Relaxed crystal structures

HgBeSe2 (R3m), relaxed in r2SCAN+rVV10:
{"group": "R3m", "cell": {"a": 3.932, "c": 20.155}, "sites": [["Hg", "3a", 0, 0, 0], ["Be", "3a", 0, 0, 0.4932], ["Se", "3a", 0, 0, 0.1278], ["Se", "3a", 0, 0, 0.6012]]}

HgBeSe2 (P42/m), relaxed in r2SCAN+rVV10:
{"group": "P4_2/m", "cell": {"a": 6.285, "c": 5.445}, "sites": [["Hg", "2c", 0, 0.5, 0], ["Be", "2e", 0, 0, 0.25], ["Se", "4j", 0.2272, 0.1782, 0]]}

HgBeSe2 (C2/c), relaxed in r2SCAN+rVV10:
{"group": "C2/c", "cell": {"a": 5.447, "b": 5.403, "c": 12.869, "beta": 98.36}, "sites": [["Hg", "4a", 0, 0, 0], ["Be", "4e", 0, 0.5936, 0.25], ["Se", "8f", 0.2509, 0.8075, 0.1569]]}

HgBeSe2 (P3), relaxed in r2SCAN+rVV10:
{"group": "P3", "cell": {"a": 7.384, "c": 36.458}, "sites": [["Hg", "1a", 0, 0, 0.981], ["Be", "3d", 0.459, -0.001, -0.0141], ["Se", "1b", "1/3", "2/3", 0.0057], ["Se", "3d", 0.8467, 0.6329, 0.0087], ["Be", "1b", "1/3", "2/3", 0.0681], ["Be", "3d", 0.8416, 0.6629, 0.07], ["Se", "1c", "2/3", "1/3", 0.0908], ["Se", "3d", 0.1599, 0.334, 0.0882], ["Be", "1c", "2/3", "1/3", 0.1518], ["Be", "3d", 0.1648, 0.3336, 0.1503], ["Se", "1a", 0, 0, 0.1697], ["Se", "3d", 0.5004, -0.0012, 0.1703], ["Be", "1a", 0, 0, 0.2318], ["Be", "3d", 0.4984, -0.0004, 0.232], ["Se", "1b", "1/3", "2/3", 0.2515], ["Se", "3d", 0.8364, 0.6669, 0.2512], ["Be", "1b", "1/3", "2/3", 0.3134], ["Be", "3d", 0.8316, 0.6583, 0.3131], ["Se", "1c", "2/3", "1/3", 0.3345], ["Se", "3d", 0.1575, 0.3336, 0.3323], ["Hg", "3d", 0.0191, 0.3427, 0.4007], ["Se", "3d", 0.6719, 0.0183, 0.4291], ["Hg", "3d", 0.6724, 0.016, 0.5005], ["Se", "1a", 0, 0, 0.528], ["Se", "1b", "1/3", "2/3", 0.5244], ["Se", "1c", "2/3", "1/3", 0.533], ["Hg", "1a", 0, 0, 0.5996], ["Hg", "1b", "1/3", "2/3", 0.5948], ["Hg", "1c", "2/3", "1/3", 0.6059], ["Se", "3d", 0.3284, -0.011, 0.6277], ["Hg", "3d", 0.3354, -0.017, 0.6994], ["Se", "1a", 0, 0, 0.7232], ["Se", "1b", "1/3", "2/3", 0.7333], ["Se", "1c", "2/3", "1/3", 0.7247], ["Hg", "1a", 0, 0, 0.7931], ["Hg", "1b", "1/3", "2/3", 0.808], ["Hg", "1c", "2/3", "1/3", 0.7956], ["Se", "3d", 0.6803, 0.0092, 0.8261], ["Hg", "3d", 0.6991, 0.0484, 0.897], ["Se", "3d", 0.3394, -0.0273, 0.9267]]}

HgBeSe2 (P41212), relaxed in r2SCAN+rVV10:
{"group": "P4_12_12", "cell": {"a": 6.745, "c": 8.072}, "sites": [["Hg", "4a", 0.8092, 0.8092, 0], ["Be", "4a", 0.1781, 0.1781, 0], ["Se", "8b", 0.3459, 0.2864, 0.7827]]}

HgBeSe2 (Pca21), relaxed in r2SCAN+rVV10:
{"group": "Pca2_1", "cell": {"a": 6.738, "b": 8.052, "c": 13.005}, "sites": [["Be", "4a", 0.2413, 0.8749, 0], ["Hg", "4a", 0.2363, 0.372, 0.003], ["Hg", "4a", 0.603, 0.8788, 0.2508], ["Be", "4a", 0.6075, 0.3755, 0.2506], ["Se", "4a", 0.2404, 0.8429, 0.1706], ["Se", "4a", 0.2881, 0.4034, 0.2043], ["Se", "4a", 0.6253, 0.3456, 0.4226], ["Se", "4a", 0.575, 0.9066, 0.4532]]}

HgBeSe2 (P3121), relaxed in r2SCAN+rVV10:
{"group": "P3_121", "cell": {"a": 6.337, "c": 7.425}, "sites": [["Hg", "3b", 0.3133, 0, "5/6"], ["Be", "3a", 0.4298, 0, "1/3"], ["Se", "6c", 0.4113, 0.3337, 0.2462]]}
